Relaxed surfaces of Fe4AlSi3 (P4/mmm)

Miller indices refer to the conventional cell with roughly a = 3.9 Å, c = 5.6 Å. A slab's termination, or an adsorbate's site, needn't be the most stable one. Unless it was free, the lattice is the bulk crystal's, which may come from another functional.

A (100) slab (3 Al, 12 Fe and 9 Si atoms), relaxed in RPBE with the first 12 atoms held:
24
Lattice="3.9483 0 0 0 5.5972 0 0 0 24.0107" pbc="T T F"
Al 0 0 5.609
Si 0 2.799 5.756
Fe 1.974 1.469 5.895
Fe 1.974 4.128 5.895
Si 1.974 0 7.762
Fe 0 1.435 7.807
Si 1.974 2.799 7.815
Fe 0 4.163 7.807
Al 0 0 9.768
Fe 1.974 1.445 9.768
Si 0 2.799 9.768
Fe 1.974 4.153 9.768
Si 1.974 0 11.745
Fe 0 1.444 11.744
Si 1.974 2.799 11.731
Fe 0 4.153 11.744
Al 0 0 13.733
Fe 1.974 1.451 13.686
Fe 1.974 4.146 13.686
Si 0 2.799 13.75
Si 1.974 0 15.66
Fe 0 1.431 15.698
Fe 0 4.166 15.698
Si 1.974 2.799 15.76

A (100) slab with H added as an adsorbate (6 Al, 24 Fe, 1 H and 18 Si atoms), relaxed in RPBE with the first 24 atoms held:
49
Lattice="3.9483 5.5972 0 -3.9483 5.5972 0 0 0 24.0107" pbc="T T F"
Fe 0 1.43 5.811
Si -1.974 2.799 5.751
Si 1.974 2.799 5.751
Fe 0 4.167 5.811
Si -1.974 5.597 5.848
Si 1.974 5.597 5.848
Fe 0 7.027 5.811
Fe 0 9.764 5.811
Al 0 0 7.778
Si 0 2.799 7.759
Fe -1.974 4.147 7.822
Fe 1.974 4.147 7.822
Al 0 5.597 7.778
Fe -1.974 7.047 7.822
Fe 1.974 7.047 7.822
Si 0 8.396 7.759
Fe 0 1.445 9.768
Si -1.974 2.799 9.768
Si 1.974 2.799 9.768
Fe 0 4.153 9.768
Si -1.974 5.597 9.768
Si 1.974 5.597 9.768
Fe 0 7.042 9.768
Fe 0 9.75 9.768
Al 0 0 11.745
Fe -1.974 4.156 11.734
Fe 1.975 4.155 11.736
Al 0.002 5.597 11.745
Fe -1.973 7.038 11.734
Fe 1.975 7.039 11.736
Si 0.001 2.799 11.752
Si 0.001 8.396 11.752
Fe 0.004 1.434 13.708
Si -1.973 2.808 13.689
Fe -0.002 4.163 13.708
Si -1.973 5.597 13.724
Si 1.975 5.597 13.739
Fe -0.002 7.031 13.708
Si -1.974 8.386 13.69
Fe 0.003 9.76 13.708
Fe 1.975 4.088 15.605
Fe -1.974 4.167 15.644
Fe -1.974 7.026 15.644
Fe 1.975 7.106 15.605
Si 0 2.798 15.773
Al 0.059 5.597 15.845
Al 3.89 5.597 15.845
Si 0 8.396 15.774
H -1.972 5.596 16.638

A (100) slab with H added as an adsorbate (6 Al, 24 Fe, 1 H and 18 Si atoms), relaxed in RPBE with the first 24 atoms held:
49
Lattice="3.9483 5.5972 0 -3.9483 5.5972 0 0 0 24.0107" pbc="T T F"
Al 0 0 5.609
Al 0 5.597 5.609
Si 0 2.799 5.756
Si 0 8.396 5.756
Fe -1.974 4.128 5.895
Fe 1.974 4.128 5.895
Fe -1.974 7.066 5.895
Fe 1.974 7.066 5.895
Fe 0 1.435 7.807
Si -1.974 2.799 7.815
Si 1.974 2.799 7.815
Fe 0 4.163 7.807
Si -1.974 5.597 7.762
Si 1.974 5.597 7.762
Fe 0 7.032 7.807
Fe 0 9.76 7.807
Al 0 0 9.768
Si 0 2.799 9.768
Fe -1.974 4.153 9.768
Fe 1.974 4.153 9.768
Al 0 5.597 9.768
Fe -1.974 7.042 9.768
Fe 1.974 7.042 9.768
Si 0 8.396 9.768
Fe 0.002 1.443 11.746
Si -1.973 2.8 11.729
Fe 0 4.152 11.744
Si -1.975 5.597 11.744
Si 1.977 5.597 11.743
Fe 0 7.042 11.744
Si -1.973 8.395 11.729
Fe 0.002 9.751 11.746
Si 0.002 2.794 13.746
Fe -1.975 4.149 13.698
Fe 1.978 4.139 13.691
Al 0.011 5.597 13.718
Al 3.945 5.597 13.732
Fe -1.975 7.045 13.698
Fe 1.978 7.055 13.691
Si 0.002 8.4 13.746
Si -1.906 5.597 15.61
Si 1.937 5.597 15.624
Fe -0.006 1.389 15.737
Fe 0.002 4.139 15.688
Fe 0.002 7.055 15.688
Fe -0.006 9.806 15.737
Si -1.971 2.806 15.794
Si -1.971 8.389 15.794
H -3.454 5.597 16.698

A (100) slab with H added as an adsorbate (6 Al, 24 Fe, 1 H and 18 Si atoms), relaxed in RPBE with the first 24 atoms held:
49
Lattice="3.9483 5.5972 0 -3.9483 5.5972 0 0 0 24.0107" pbc="T T F"
Al 0 0 5.609
Al 0 5.597 5.609
Si 0 2.799 5.756
Si 0 8.396 5.756
Fe -1.974 4.128 5.895
Fe 1.974 4.128 5.895
Fe -1.974 7.066 5.895
Fe 1.974 7.066 5.895
Fe 0 1.435 7.807
Si -1.974 2.799 7.815
Si 1.974 2.799 7.815
Fe 0 4.163 7.807
Si -1.974 5.597 7.762
Si 1.974 5.597 7.762
Fe 0 7.032 7.807
Fe 0 9.76 7.807
Al 0 0 9.768
Si 0 2.799 9.768
Fe -1.974 4.153 9.768
Fe 1.974 4.153 9.768
Al 0 5.597 9.768
Fe -1.974 7.042 9.768
Fe 1.974 7.042 9.768
Si 0 8.396 9.768
Fe 0 1.444 11.739
Si -1.972 2.796 11.73
Si 1.973 2.796 11.73
Fe 0 4.156 11.745
Si -1.976 5.601 11.742
Si 1.977 5.601 11.742
Fe 0 7.042 11.745
Fe 0 9.748 11.745
Si 0.001 2.82 13.747
Fe -1.973 4.149 13.685
Fe 1.974 4.149 13.685
Al 0 5.601 13.73
Fe -1.985 7.051 13.689
Fe 1.986 7.051 13.69
Al 0.001 11.182 13.733
Si 0.001 8.397 13.751
Fe 0.002 1.42 15.732
Fe 0 4.183 15.697
Si -1.98 5.608 15.661
Si 1.981 5.609 15.662
Fe 0 7.028 15.682
Fe 0.001 9.746 15.702
Si -1.983 8.38 15.759
Si 1.985 8.378 15.76
H -0.005 1.391 17.258

A (100) slab with S added as an adsorbate (6 Al, 24 Fe, 1 S and 18 Si atoms), relaxed in RPBE with the first 24 atoms held:
49
Lattice="3.9483 5.5972 0 -3.9483 5.5972 0 0 0 24.0107" pbc="T T F"
Fe 0 1.43 5.811
Si -1.974 2.799 5.751
Si 1.974 2.799 5.751
Fe 0 4.167 5.811
Si -1.974 5.597 5.848
Si 1.974 5.597 5.848
Fe 0 7.027 5.811
Fe 0 9.764 5.811
Al 0 0 7.778
Si 0 2.799 7.759
Fe -1.974 4.147 7.822
Fe 1.974 4.147 7.822
Al 0 5.597 7.778
Fe -1.974 7.047 7.822
Fe 1.974 7.047 7.822
Si 0 8.396 7.759
Fe 0 1.445 9.768
Si -1.974 2.799 9.768
Si 1.974 2.799 9.768
Fe 0 4.153 9.768
Si -1.974 5.597 9.768
Si 1.974 5.597 9.768
Fe 0 7.042 9.768
Fe 0 9.75 9.768
Fe -1.974 4.15 11.726
Fe 1.974 4.163 11.737
Al -3.943 5.597 11.748
Al -0.006 5.597 11.748
Fe -1.974 7.044 11.726
Fe 1.974 7.032 11.737
Si 0 2.799 11.756
Si 0 8.396 11.756
Fe 0.031 1.428 13.722
Si 1.974 2.81 13.662
Fe -0.031 4.169 13.722
Si -1.974 5.597 13.733
Si 1.974 5.597 13.735
Fe -0.031 7.026 13.722
Si 1.974 8.384 13.662
Fe 0.031 9.766 13.722
Fe 1.974 4.066 15.58
Fe 1.974 7.128 15.58
Si 0 2.799 15.749
Fe -1.974 4.158 15.699
Fe -1.974 7.036 15.699
Si 0 8.396 15.749
Al 0.096 5.597 15.886
Al 3.852 5.597 15.886
S -1.974 5.597 17.37

A (100) slab with S added as an adsorbate (6 Al, 24 Fe, 1 S and 18 Si atoms), relaxed in RPBE with the first 24 atoms held:
49
Lattice="3.9483 5.5972 0 -3.9483 5.5972 0 0 0 24.0107" pbc="T T F"
Al 0 0 5.609
Al 0 5.597 5.609
Si 0 2.799 5.756
Si 0 8.396 5.756
Fe -1.974 4.128 5.895
Fe 1.974 4.128 5.895
Fe -1.974 7.066 5.895
Fe 1.974 7.066 5.895
Fe 0 1.435 7.807
Si -1.974 2.799 7.815
Si 1.974 2.799 7.815
Fe 0 4.163 7.807
Si -1.974 5.597 7.762
Si 1.974 5.597 7.762
Fe 0 7.032 7.807
Fe 0 9.76 7.807
Al 0 0 9.768
Si 0 2.799 9.768
Fe -1.974 4.153 9.768
Fe 1.974 4.153 9.768
Al 0 5.597 9.768
Fe -1.974 7.042 9.768
Fe 1.974 7.042 9.768
Si 0 8.396 9.768
Fe 0.008 1.442 11.747
Si -1.974 2.807 11.732
Fe -0.005 4.15 11.739
Si -1.977 5.597 11.748
Si 1.978 5.597 11.738
Fe -0.005 7.044 11.739
Si -1.974 8.388 11.732
Fe 0.008 9.753 11.747
Si -0.004 2.797 13.729
Fe 1.979 4.127 13.673
Fe -1.985 4.171 13.73
Al 0.013 5.597 13.7
Al 3.936 5.597 13.75
Fe -1.985 7.024 13.73
Fe 1.979 7.068 13.673
Si -0.004 8.397 13.729
Si 1.898 5.597 15.571
Fe 0.034 4.121 15.658
Si -1.809 5.597 15.692
Fe 0.034 7.074 15.658
Fe -0.097 1.402 15.762
Si -1.982 2.848 15.771
Si -1.982 8.347 15.771
Fe -0.097 9.792 15.763
S -3.258 5.597 17.353
